Relaxed structures from a DFT study of Ta(NH)Br4 adsorbed on N-terminated ε-TaN(10-11)

They can include metastable forms and reference structures, such as a clean host or a free molecule. Learned potentials proposed many of the starting structures, and made any amorphous part.

A slab (Br4HN49Ta49), relaxed in rev-vdW-DF2 with the first 56 atoms held:
103
Lattice="10.7408 0 0 0 10.4199 0 0 0 27.5" pbc="T T F"
N 3.712 1.023 6
N 9.083 3.628 6
N 3.712 6.233 6
N 9.083 8.838 6
Ta 5.541 0 6.553
Ta 0.17 2.605 6.553
Ta 5.541 5.21 6.553
Ta 0.17 7.815 6.553
Ta 2.224 0 6.961
N 7.594 0.559 6.961
Ta 7.594 2.605 6.961
N 2.224 3.164 6.961
Ta 2.224 5.21 6.961
N 7.594 5.769 6.961
Ta 7.594 7.815 6.961
N 2.224 8.374 6.961
Ta 9.648 0 7.369
Ta 4.277 2.605 7.369
Ta 9.648 5.21 7.369
Ta 4.277 7.815 7.369
N 0.735 1.023 7.922
N 6.106 3.628 7.922
N 0.735 6.233 7.922
N 6.106 8.838 7.922
N 5.292 1.023 8.447
N 10.662 3.628 8.447
N 5.292 6.233 8.447
N 10.662 8.838 8.447
Ta 7.12 0 9
Ta 1.75 2.605 9
Ta 7.12 5.21 9
Ta 1.75 7.815 9
Ta 3.803 0 9.408
N 9.174 0.559 9.408
Ta 9.174 2.605 9.408
N 3.803 3.164 9.408
Ta 3.803 5.21 9.408
N 9.174 5.769 9.408
Ta 9.174 7.815 9.408
N 3.803 8.374 9.408
Ta 0.486 0 9.816
Ta 5.857 2.605 9.816
Ta 0.486 5.21 9.816
Ta 5.857 7.815 9.816
N 2.315 1.023 10.369
N 7.685 3.628 10.369
N 2.315 6.233 10.369
N 7.685 8.838 10.369
N 6.872 1.023 10.894
N 1.501 3.628 10.894
N 6.872 6.233 10.894
N 1.501 8.838 10.894
Ta 8.7 0 11.447
Ta 3.33 2.605 11.447
Ta 8.7 5.21 11.447
Ta 3.33 7.815 11.447
N 0.018 5.764 11.843
Ta 5.388 10.405 11.848
N 0.007 0.553 11.856
Ta 0.012 2.594 11.852
N 5.375 3.168 11.859
Ta 5.384 5.205 11.859
Ta 0.009 7.81 11.854
N 5.385 8.36 11.859
Ta 7.443 2.598 12.248
Ta 2.062 -0.001 12.262
Ta 2.083 5.21 12.271
Ta 7.442 7.823 12.265
N 3.909 1.019 12.809
N 9.265 3.629 12.795
N 3.893 6.224 12.82
N 9.265 8.853 12.797
N 8.453 6.222 13.337
N 3.033 8.812 13.314
N 8.422 1.012 13.371
N 3.035 3.59 13.425
Ta 4.989 2.588 13.949
Ta 10.359 5.2 13.896
Ta 4.955 7.819 13.934
Ta 10.336 10.41 13.934
N 6.97 3.206 14.19
Ta 6.907 5.213 14.223
N 1.613 0.564 14.32
Ta 1.436 2.574 14.256
N 1.596 5.813 14.279
Ta 1.484 7.826 14.254
N 6.97 8.414 14.263
Ta 6.861 10.401 14.254
Ta 3.719 10.403 14.602
Ta 9.007 2.671 14.701
Ta 3.588 5.256 14.708
Ta 9.076 7.821 14.669
N 10.719 3.586 15.146
N 5.357 0.898 15.167
N 10.733 8.779 15.163
N 5.395 6.246 15.25
N 4.631 3.628 15.838
H 4.029 3.046 16.438
Ta 5.717 5.009 16.802
Br 8.166 6.715 16.843
Br 7.84 3.122 17.079
Br 3.124 5.858 17.261
Br 6.042 5.269 19.27

A slab (Br4HN49Ta49), relaxed in rev-vdW-DF2 with the first 56 atoms held:
103
Lattice="10.7408 0 0 0 10.4199 0 0 0 27.5" pbc="T T F"
N 3.712 1.023 6
N 9.083 3.628 6
N 3.712 6.233 6
N 9.083 8.838 6
Ta 5.541 0 6.553
Ta 0.17 2.605 6.553
Ta 5.541 5.21 6.553
Ta 0.17 7.815 6.553
Ta 2.224 0 6.961
N 7.594 0.559 6.961
Ta 7.594 2.605 6.961
N 2.224 3.164 6.961
Ta 2.224 5.21 6.961
N 7.594 5.769 6.961
Ta 7.594 7.815 6.961
N 2.224 8.374 6.961
Ta 9.648 0 7.369
Ta 4.277 2.605 7.369
Ta 9.648 5.21 7.369
Ta 4.277 7.815 7.369
N 0.735 1.023 7.922
N 6.106 3.628 7.922
N 0.735 6.233 7.922
N 6.106 8.838 7.922
N 5.292 1.023 8.447
N 10.662 3.628 8.447
N 5.292 6.233 8.447
N 10.662 8.838 8.447
Ta 7.12 0 9
Ta 1.75 2.605 9
Ta 7.12 5.21 9
Ta 1.75 7.815 9
Ta 3.803 0 9.408
N 9.174 0.559 9.408
Ta 9.174 2.605 9.408
N 3.803 3.164 9.408
Ta 3.803 5.21 9.408
N 9.174 5.769 9.408
Ta 9.174 7.815 9.408
N 3.803 8.374 9.408
Ta 0.486 0 9.816
Ta 5.857 2.605 9.816
Ta 0.486 5.21 9.816
Ta 5.857 7.815 9.816
N 2.315 1.023 10.369
N 7.685 3.628 10.369
N 2.315 6.233 10.369
N 7.685 8.838 10.369
N 6.872 1.023 10.894
N 1.501 3.628 10.894
N 6.872 6.233 10.894
N 1.501 8.838 10.894
Ta 8.7 0 11.447
Ta 3.33 2.605 11.447
Ta 8.7 5.21 11.447
Ta 3.33 7.815 11.447
N 0.019 0.559 11.848
Ta 0.018 2.6 11.848
Ta 5.386 5.191 11.842
Ta 0.013 7.808 11.841
N 5.377 3.148 11.851
N 0.016 5.769 11.856
N 5.375 8.371 11.865
Ta 5.382 10.411 11.855
Ta 2.084 0.007 12.28
Ta 7.436 2.602 12.255
Ta 2.078 5.203 12.262
Ta 7.432 7.811 12.263
N 3.886 1.014 12.814
N 9.266 3.629 12.793
N 3.907 6.23 12.802
N 9.275 8.835 12.783
N 8.42 1.008 13.323
N 8.414 6.213 13.325
N 3.054 3.605 13.363
N 3.059 8.819 13.385
Ta 10.356 0.019 13.919
Ta 4.979 2.572 13.917
Ta 10.339 5.237 13.927
Ta 4.968 7.77 13.964
Ta 6.866 0.014 14.233
Ta 6.878 5.167 14.229
N 1.583 0.625 14.272
Ta 1.473 2.62 14.258
N 6.998 3.156 14.305
N 1.6 5.785 14.252
Ta 1.536 7.8 14.346
N 7.009 8.417 14.296
Ta 9.085 2.638 14.592
Ta 9.106 7.862 14.6
Ta 3.678 5.219 14.688
Ta 3.611 10.414 14.754
N 5.392 0.967 15.115
N 5.432 6.107 15.114
N 10.714 8.827 15.127
N 10.714 3.591 15.156
N 4.607 8.812 15.749
H 5.418 9.091 16.314
Ta 3.181 7.83 16.856
Br 3.136 5.166 17.209
Br 2.8 0.135 17.28
Br 0.955 7.733 17.958
Br 4.941 7.854 18.655
